Relaxed structures: amorphous Ca70Ti20B10

A learned potential made each cell by melting and quenching, and DFT then relaxed it at 0 K.

A cell of the glass, with its volume free (10 B, 70 Ca and 20 Ti atoms), relaxed in r2SCAN:
100
Lattice="15.0702 0 0 0 15.0702 0 0 0 15.0702" pbc="T T T"
B 11.845 4.123 0.015
Ca 1.126 6.846 0.159
Ca 5.329 2.116 0.282
B 10.63 2.932 0.346
Ti 9.797 5.077 0.308
Ca 12.451 6.763 0.275
Ca 0.766 3.293 0.903
Ca 4.352 8.873 0.949
Ca 14.368 13.882 0.893
B 13.273 4.063 0.972
Ca 11.449 11.033 1.532
Ca 0.52 10.241 1.641
Ca 10.329 0.532 1.719
Ca 3.847 12.344 1.91
Ti 11.469 3.967 2.192
Ca 6.729 14.856 2.348
Ca 3.676 4.794 2.414
Ca 7.483 10.6 2.568
Ca 8.265 3.363 2.688
Ca 2.548 0.691 2.76
Ca 6.741 6.756 3.062
Ca 13.703 1.803 3.174
Ca 14.105 5.594 3.319
Ca 10.346 7.228 3.361
Ca 2.1 7.681 4.004
Ca 12.863 13.376 4.433
Ca 9.067 13.172 4.459
Ca 1.413 12.173 4.704
Ca 13.754 9.249 4.782
Ca 5.742 2.774 4.857
Ca 4.632 10.172 4.963
Ti 10.066 4.325 5.063
Ca 4.703 14.142 5.324
Ca 10.491 1.308 5.543
Ca 1.843 3.905 5.52
Ti 8.176 5.323 5.904
Ca 7.874 8.614 5.993
B 8.376 3.134 6.055
Ca 10.801 10.587 6.236
Ca 0.754 0.439 6.348
Ca 13.094 3.525 6.37
Ca 4.99 6.244 6.374
Ca 7.126 11.924 7.132
Ca 10.982 6.775 7.224
Ca 1.779 9.327 7.27
Ca 7.665 0.714 7.363
Ca 14.767 6.519 7.383
Ca 14.177 12.256 7.716
Ti 9.492 3.708 7.849
Ti 6.833 3.903 7.817
Ca 4.049 1.895 8.08
Ti 7.941 6.229 8.445
Ca 3.675 12.52 8.433
Ca 10.349 13.305 8.774
Ca 5.196 8.933 8.938
Ca 12.774 0.8 8.954
B 5.88 5.984 9.001
Ca 3.101 5.902 9.265
Ca 12.645 9.465 9.516
Ca 8.825 9.621 9.598
Ca 0.673 3.114 9.67
Ca 12.009 4.306 9.927
Ca 1.178 14.445 9.989
Ti 5.594 4.204 10.179
Ti 7.179 1.996 10.286
Ti 8.448 4.323 10.469
Ca 1.084 10.568 10.458
Ca 6.953 13.449 10.536
Ti 9.904 1.802 10.561
Ca 14.94 6.926 11.116
Ca 4.151 1.114 11.469
Ca 6.56 6.949 11.484
Ca 13.233 13.134 11.665
Ca 10.659 6.965 11.864
Ti 9.953 14.437 12.069
B 8.573 2.729 12.213
Ti 11.998 1.21 12.331
Ti 6.415 3.244 12.497
Ca 3.107 8.305 12.487
Ca 10.383 11.041 12.586
Ti 7.541 0.697 12.734
B 9.693 1.516 12.835
Ca 2.939 4.352 12.788
Ca 6.096 10.572 12.812
Ti 10.768 3.56 13.104
Ti 8.456 4.898 13.119
Ca 0.409 0.89 13.164
Ca 13.878 4.268 13.225
Ca 13.906 9.746 13.423
Ca 2.034 12.18 13.538
Ca 5.211 14.013 14.094
B 9.294 0.386 14.17
Ti 11.429 14.45 14.175
B 10.616 1.57 14.337
Ti 8.498 2.612 14.528
Ca 5.92 5.649 14.772
Ca 8.635 8.333 14.797
Ca 8.457 12.998 14.788
B 7.703 0.547 14.979
Ti 12.696 2.017 15.025

A cell of the glass, with its volume free (10 B, 70 Ca and 20 Ti atoms), relaxed in r2SCAN:
100
Lattice="15.1336 0 0 0 15.1336 0 0 0 15.1336" pbc="T T T"
Ca 14.618 7.354 0.028
Ca 0.144 3.596 0.394
Ca 7.751 6.246 0.461
Ca 3.556 7.695 0.45
Ca 4.837 4.086 0.655
Ca 4.302 13.04 0.782
Ca 6.556 9.701 1.015
Ca 11.295 4.748 1.179
Ca 8.602 12.707 1.242
Ca 13.031 11.049 1.285
Ca 6.411 0.778 1.36
Ca 2.471 1.181 1.622
Ca 10.174 0.984 2.006
Ca 13.798 0.631 2.326
Ca 2.055 5.262 3.08
Ca 0.898 8.882 3.23
Ca 0.915 12.891 3.202
Ca 8.099 3.654 3.294
Ca 12.251 7.846 3.523
Ca 5.203 6.761 3.825
Ca 4.342 10.599 3.841
Ca 13.9 4.299 3.861
Ca 11.425 13.183 3.856
Ca 8.735 7.089 4.024
Ca 4.348 14.271 4.125
Ca 4.887 2.842 4.248
Ca 8.517 10.704 4.35
Ti 11.617 2.164 4.69
Ca 8.054 14.649 4.65
Ti 10.835 4.764 4.847
Ca 1.263 1.631 5.049
B 9.659 2.789 5.26
Ca 13.84 10.867 5.73
B 8.759 4.116 5.905
B 12.497 3.764 6.002
Ca 13.509 14.881 6.151
Ca 14.732 6.763 6.347
Ti 7.788 2.145 6.424
Ca 2.778 8.533 6.498
Ti 10.325 0.825 6.728
B 12.367 2.095 6.745
Ti 6.609 4.739 6.662
Ca 2.841 4.489 6.807
Ca 6.618 8.469 6.871
Ca 6.098 12.405 6.891
Ti 9.109 6.045 7.04
Ca 10.885 8.881 6.952
Ca 2.061 12.718 7.029
Ca 4.588 0.902 7.133
Ti 10.656 3.497 7.207
Ti 12.026 5.694 7.268
Ca 10.141 12.725 7.402
Ti 13.965 3.325 7.628
B 8.439 3.981 7.67
Ti 7.768 0.147 8.377
Ti 6.62 2.8 8.678
Ca 0.814 0.958 8.775
Ti 12.143 1.413 8.957
Ti 9.291 2.171 8.967
Ca 0.119 9.724 9.012
Ti 10.022 5.134 9.322
Ca 13.518 13.127 9.282
Ti 7.531 5.201 9.361
Ca 4.476 6.5 9.457
Ca 4.245 10.381 9.46
Ti 12.274 4.17 9.641
Ca 0.428 5.217 9.74
B 13.955 2.658 9.792
Ca 8.527 8.256 9.885
Ca 3.685 2.9 10.147
Ca 12.401 7.547 10.164
Ca 7.692 11.99 10.206
Ca 4.919 14.379 10.182
Ti 10.163 14.907 10.259
B 8.502 3.605 10.648
Ca 11.061 11.025 10.569
Ti 7.583 1.591 10.972
B 12.845 2.513 11.06
Ti 10.595 2.528 11.327
Ca 1.644 12.806 11.287
Ti 12.71 0.344 11.419
Ca 0.337 2.043 12.019
Ca 2.043 8.582 12.006
B 9.25 0.805 12.052
Ca 6.234 4.33 12.202
B 10.787 0.445 12.348
Ca 9.574 5.685 12.359
Ca 13.134 4.836 12.597
Ca 6.038 7.922 12.597
Ca 13.906 10.466 12.691
Ca 4.929 11.394 12.912
Ca 2.471 5.068 13.064
Ca 7.633 14.198 13.11
Ca 4.039 0.945 13.36
Ca 11.348 13.359 13.627
Ca 9.846 9.491 13.891
Ca 12.337 1.761 14.074
Ca 8.692 2.481 14.075
Ca 0.056 14.174 14.372
Ca 1.635 10.78 15.094

A cell of the glass, with its volume free (10 B, 70 Ca and 20 Ti atoms), relaxed in r2SCAN:
100
Lattice="15.1503 0 0 0 15.1503 0 0 0 15.1503" pbc="T T T"
Ca 3.607 2.993 0.225
Ca 6.959 12.356 0.623
Ca 9.807 6.349 0.664
Ca 14.942 12.853 0.671
Ca 6.973 1.12 0.87
Ca 3.452 14.337 1.015
Ca 6.247 8.612 1.107
Ca 14.031 5.095 1.358
Ca 6.411 5 1.822
Ca 0.187 9.154 1.933
Ca 2.607 6.3 1.983
Ca 9.808 14.317 2.041
Ca 9.443 10.028 2.445
Ca 13.14 0.693 2.819
Ca 3.609 10.623 3.061
Ca 1.17 2.772 3.407
Ca 12.623 11.914 3.382
Ca 12.394 7.816 3.648
Ca 9.06 2.668 3.717
Ca 4.769 2.275 3.841
Ca 6.045 13.825 4.019
Ca 1.429 13.732 4.118
Ca 8.887 6.573 4.437
Ca 12.623 4.098 4.782
Ca 4.87 7.303 4.777
Ca 0.377 6.426 5.243
Ca 7.066 10.34 5.375
Ca 0.214 10.353 5.397
Ca 9.448 13.14 5.725
Ca 10.971 9.849 6.359
Ca 0.083 0.906 6.513
Ca 3.874 11.764 6.541
Ca 11.515 1.121 6.635
Ca 6.096 4.353 6.59
Ca 3.876 0.278 6.927
Ca 7.586 0.912 6.93
Ca 12.911 12.982 6.965
Ca 2.405 3.95 7.403
Ca 2.617 8.365 7.43
Ca 9.693 3.929 7.574
Ca 12.08 6.676 7.816
Ca 7.864 7.606 7.794
Ti 7.063 12.805 8.214
Ti 8.921 10.907 8.6
Ca 0.982 12.684 8.658
Ca 14.194 9.497 8.752
Ca 13.709 3.207 8.977
Ti 9.666 13.229 9.073
Ca 5.687 9.897 9.151
B 11.229 2.57 9.305
Ti 10.153 0.65 9.486
B 8.265 1.973 9.452
Ti 11.752 11.305 9.622
Ti 10.34 8.981 9.754
Ti 7.448 15.089 9.778
Ca 5.191 2.166 9.885
Ca 0.307 6.32 9.888
Ca 4.406 6.255 9.884
Ca 1.532 1.064 10.042
Ca 4.42 13.325 9.995
B 9.652 2.809 10.089
Ca 7.597 4.439 10.125
Ti 9.67 6.63 10.158
Ca 13.111 14.725 10.232
Ti 11.2 4.584 10.348
B 12.395 9.448 10.666
B 9.739 11.285 10.687
Ca 2.407 9.682 10.968
Ti 7.84 12.655 11.024
B 9.202 14.491 11.026
Ti 8.246 9.729 11.244
Ti 12.001 7.362 11.396
Ti 11.38 2.233 11.53
Ti 8.651 1.512 11.727
B 9.603 3.584 11.707
Ti 10.781 12.992 11.705
B 10.516 0.127 11.786
B 9.7 8.004 11.925
Ca 2.24 3.995 12.078
Ca 14.035 11.06 12.143
Ti 10.908 9.998 12.241
Ca 7.164 7.185 12.436
Ti 10.019 5.675 12.621
Ca 1.75 13.623 12.655
Ca 13.343 4.528 12.843
Ca 5.667 10.763 12.851
Ca 5.677 14.974 12.911
Ti 8.891 11.572 13.121
B 10.634 7.714 13.31
Ti 9.023 14.4 13.331
Ca 6.785 3.789 13.406
Ca 0.431 7.464 13.491
Ca 3.967 6.868 13.763
Ca 12.268 15.079 13.881
Ti 9.098 9.061 14
Ca 10.107 2.732 14.544
Ca 0.257 1.608 14.633
Ca 2.59 10.484 14.685
Ca 12.429 8.487 14.937
Ca 11.243 11.885 14.982

A cell of the glass, with its volume free (10 B, 70 Ca and 20 Ti atoms), relaxed in r2SCAN:
100
Lattice="15.0582 0 0 0 15.0582 0 0 0 15.0582" pbc="T T T"
Ca 8.832 1.234 0.084
Ca 12.473 14.189 0.167
Ca 1.007 0.295 0.306
Ca 5.081 8.401 0.354
Ca 12.481 10.056 0.354
Ca 4.433 1.395 0.602
Ca 3.59 12.08 0.679
Ca 13.591 6.29 1.511
Ca 12.916 2.454 1.567
Ca 9.842 4.595 1.815
Ca 3.279 5.527 2.028
Ca 0.15 11.761 2.089
Ca 9.694 12.721 2.237
Ca 6.372 14.307 2.869
Ca 10.273 8.29 3.031
Ca 6.582 10.659 3.017
Ca 1.226 2.694 3.215
Ca 6.64 2.986 3.214
Ca 6.804 6.753 3.18
Ca 3.075 9.221 3.491
Ca 2.623 14.215 3.623
Ca 10.214 1.152 3.836
Ca 13.852 14.82 4.114
Ca 12.272 11.199 4.211
Ca 14.416 8.319 4.459
Ca 12.759 4.556 4.916
Ca 4.256 1.551 5.577
Ca 1.662 5.45 5.631
Ca 0.875 11.865 5.635
Ca 9.032 4.506 5.665
Ca 8.809 11.229 6.177
Ca 7.721 14.838 6.198
Ca 6.174 8.729 6.315
Ca 4.773 12.242 6.295
Ca 5.207 5.098 6.642
Ca 10.617 8.013 6.734
Ca 11.41 13.581 6.757
Ca 0.053 2.047 6.86
Ca 2.241 8.928 7.167
Ca 11.385 1.716 7.598
Ti 2.357 14.372 7.654
Ca 13.404 10.409 7.826
Ti 14.721 14.036 7.768
Ca 14.025 6.747 8.144
B 6.021 10.515 8.26
Ti 5.169 14.787 8.501
Ca 7.523 2.334 8.697
Ca 3.003 2.503 8.707
Ca 8.122 6.236 8.836
Ti 1.41 12.142 8.816
Ti 7.339 12.412 8.824
Ti 9.293 14.542 9.009
B 0.915 0.41 9.103
Ti 7.899 9.7 9.087
Ti 4.049 11.111 9.094
B 3.673 13.25 9.093
Ca 2.246 5.946 9.382
Ti 12.771 13.027 9.426
Ca 11.397 4.639 9.547
Ca 5.064 8.212 9.624
Ti 9.91 11.814 9.609
B 7.046 14.529 9.643
B 11.481 14.789 9.653
Ti 13.654 0.651 9.761
B 6.104 10.861 9.951
Ti 2.991 15.039 10.317
Ca 14.894 3.465 10.56
Ti 0.137 13.697 10.561
B 0.82 0.861 10.749
Ca 10.71 8.301 10.685
Ti 5.397 13.071 10.732
B 10.633 13.759 10.685
Ca 5.396 4.572 10.782
Ca 1.465 9.376 10.793
Ti 2.719 12.437 11.064
Ti 8.406 13.56 11.216
Ti 7.775 11.076 11.345
Ca 13.341 10.708 11.545
Ca 10.466 1.184 11.57
Ti 12.643 14.017 11.734
Ca 6.215 1.022 11.824
B 11.283 5.822 11.879
B 1.503 14.945 12.04
Ca 8.967 4.452 12.169
Ca 13.832 6.835 12.272
Ca 7.317 7.753 12.257
Ti 14.457 0.773 12.463
Ca 2.705 2.296 12.459
Ca 4.716 10.462 12.465
Ca 3.132 6.405 12.939
Ti 3.367 14.169 12.937
Ca 10.424 12.125 12.961
Ca 12.267 3.759 13.296
Ca 0.444 12.528 13.467
Ca 10.661 7.007 14.138
Ca 6.792 13.099 14.223
Ca 0.676 4.089 14.647
Ca 6.302 4.694 14.739
Ca 1.148 8.779 14.991
Ca 8.446 9.867 15.022

A cell of the glass, with its volume free (10 B, 70 Ca and 20 Ti atoms), relaxed in r2SCAN:
100
Lattice="15.0718 0 0 0 15.0718 0 0 0 15.0718" pbc="T T T"
Ti 3.542 12.676 0.075
Ca 6.765 3.041 0.301
Ti 3.31 7.286 0.344
Ti 7.696 8.574 0.348
B 5.435 8.822 0.617
Ca 8.898 11.944 0.666
Ca 12.352 0.205 0.782
Ca 10.419 3.577 0.798
Ti 15.018 8.945 0.829
Ca 11.196 9.11 0.786
Ca 0.948 2.858 1.03
B 2.247 9.279 0.982
Ti 5.544 11.18 1.083
Ca 13.563 11.726 1.06
B 3.135 10.779 1.23
Ti 3.817 4.393 1.383
B 2.027 5.648 1.408
Ti 5.889 6.724 1.397
Ca 13.398 5.696 2.065
Ti 1.383 7.574 2.408
Ca 0.879 14.104 2.439
Ca 9.196 6.64 2.547
Ti 4.055 9.056 2.49
Ti 6.92 9.152 2.539
Ca 8.917 0.594 2.58
Ca 4.236 1.146 2.598
Ti 1.425 10.466 2.716
Ti 3.675 12.138 2.863
Ti 3.757 6.318 3.206
B 5.317 10.738 3.346
Ti 1.519 4.918 3.385
B 3.454 3.909 3.463
Ca 6.262 4.182 3.531
B 5.653 7.567 3.558
Ca 12.071 13.061 3.823
Ca 13.539 8.934 3.934
Ca 13.234 2.122 3.976
Ca 6.699 12.857 3.952
Ca 9.529 10.166 4.259
Ca 9.782 3.621 4.727
B 4.616 7.714 4.867
Ti 6.013 9.476 4.931
Ti 3.703 10.673 4.938
Ca 1.878 2.234 4.983
Ca 1.956 7.978 5.444
Ca 0.469 11.684 5.649
Ca 7.339 6.892 5.663
Ca 6.337 1.251 5.864
Ca 14.307 5.411 5.882
Ca 3.212 14.052 5.932
Ca 3.901 4.934 6.094
Ca 9.653 14.427 6.117
Ca 11.059 7.008 6.731
Ca 12.12 10.796 6.892
Ca 13.598 14.607 6.987
Ca 4.69 8.334 7.601
Ca 6.25 12.644 7.724
Ca 11.403 2.771 7.841
Ca 7.637 4.038 7.928
Ca 0.092 2.711 8.094
Ca 8.482 9.843 8.076
Ca 14.87 8.621 8.437
Ca 2.787 11.155 8.528
Ca 4.106 2.345 8.896
Ca 1.991 5.688 9.18
Ca 8.31 0.698 9.31
Ca 10.738 13.008 9.307
Ca 1.569 14.736 9.529
Ca 9.13 6.733 9.988
Ca 14.298 12.049 9.967
Ca 13.319 5.486 10.198
Ca 11.642 9.299 10.348
Ca 5.594 6.047 10.374
Ca 12.81 0.682 10.764
Ca 5.675 9.89 11.024
Ca 4.992 14.227 11.038
Ca 10.154 3.552 11.398
Ca 1.161 2.873 11.633
Ca 8.144 12.759 11.605
Ca 6.529 2.583 11.788
Ca 2.533 8.158 11.879
Ca 2.512 11.949 12.135
Ca 8.701 9.407 12.753
Ca 14.444 9.502 12.892
Ca 11.749 12.336 12.978
Ca 3.897 4.764 13.308
Ca 9.565 0.584 13.417
Ca 11.737 6.639 13.444
Ca 0.111 14.303 13.542
Ca 13.175 3.063 13.595
Ti 5.677 11.789 13.554
Ca 8.158 5.827 13.676
Ti 5.629 7.683 13.782
Ca 3.41 0.995 13.872
Ca 0.53 6.119 14.232
Ti 3.784 9.866 14.346
B 6.102 9.78 14.364
B 1.674 8.833 14.467
Ti 1.303 11.077 15.009
Ca 6.362 14.442 15.063

A cell of the glass, with its volume free (10 B, 70 Ca and 20 Ti atoms), relaxed in r2SCAN:
100
Lattice="15.1187 0 0 0 15.1187 0 0 0 15.1187" pbc="T T T"
Ti 5.474 1.676 0.202
Ti 4.58 14.11 0.165
Ti 4.102 4.864 0.437
Ca 9.385 7.356 0.958
Ti 1.631 6.025 1.073
B 3.52 0.938 1.173
Ti 7.71 0.367 1.252
B 2.232 3.915 1.296
Ti 1.349 1.72 1.402
Ca 13.119 6.301 1.514
Ca 10.213 12.544 1.488
Ca 3.672 8.382 1.609
Ti 6.842 13.102 1.613
Ti 2.427 14.149 1.884
Ca 14.15 13.928 1.95
Ca 13.273 10.287 2.079
Ca 13.263 2.342 2.329
Ti 3.936 2.869 2.398
Ca 6.232 5.961 2.354
Ti 5.158 0.145 2.532
Ti 4.549 12.514 2.536
Ca 10.187 4.102 2.572
Ti 0.463 4.278 2.748
B 3.017 0.908 2.914
Ca 6.88 9.753 2.88
Ti 2.995 5.247 3.164
B 7.286 14.629 3.221
Ca 7.051 2.617 3.287
Ca 1.733 11.113 3.544
Ca 9.977 0.46 3.618
Ca 0.503 7.559 3.801
B 6.029 13.586 3.79
Ti 1.419 2.022 4.141
Ca 10.516 9.274 4.255
Ti 3.492 14.369 4.491
B 14.757 3.578 4.636
B 3.03 3.588 4.733
Ca 8.334 12.467 4.732
Ca 8.518 6.411 4.977
Ca 12.096 12.895 5.026
Ti 4.054 1.667 5.072
Ca 12.801 5.381 5.234
Ti 1.343 4.838 5.462
Ca 0.481 13.84 5.501
Ca 3.732 8.04 5.587
Ca 6.803 0.147 5.798
Ca 13.133 1.621 5.775
Ca 5.161 4.679 5.834
Ca 4.965 11.828 5.812
B 2.215 0.663 5.905
B 0.353 2.912 5.991
B 0.697 1.298 6.161
Ca 13.656 9.855 6.271
Ca 9.236 3.263 6.467
Ti 2.414 2.716 6.811
Ca 7.189 9.136 6.961
Ca 10.117 11.229 7.762
Ca 10.747 7.372 7.9
Ca 10.356 15.106 7.938
Ca 1.904 11.247 7.952
Ca 3.518 14.707 8.002
Ca 0.616 7.581 8.086
Ca 14.712 4.064 8.279
Ca 0.135 0.581 8.516
Ca 5.847 2.294 8.637
Ca 13.449 12.592 8.993
Ca 3.181 5.084 9.07
Ca 7.258 5.855 9.064
Ca 7.06 13.381 9.157
Ca 11.11 4.074 9.535
Ca 4.314 8.516 9.715
Ca 11.993 9.528 10.539
Ca 7.862 9.806 10.658
Ca 12.612 1.058 11.019
Ca 0.668 9.846 11.291
Ca 4.311 11.9 11.326
Ca 10.333 13.06 11.273
Ca 8.614 1.827 11.363
Ca 1.539 2.532 11.407
Ca 14.007 6.149 11.38
Ca 1.103 13.748 11.403
Ca 4.622 0.495 12.036
Ca 9.522 6.582 12.018
Ca 5.353 4.084 12.224
Ca 2.555 6.495 12.808
Ca 13.164 12.066 13.543
Ca 7.436 13.841 13.469
Ca 11.637 4.029 13.732
Ca 6.197 7.445 13.684
Ca 12.243 8.324 13.854
Ca 14.376 0.592 14.043
Ca 9.171 10.39 13.967
Ti 2.345 0.252 14.456
Ca 0.156 4.039 14.481
Ca 10.689 0.5 14.662
Ti 3.144 2.675 14.7
Ca 5.427 10.894 14.694
Ca 1.872 12.075 14.672
Ca 7.931 3.774 14.806
Ca 0.496 8.72 14.868
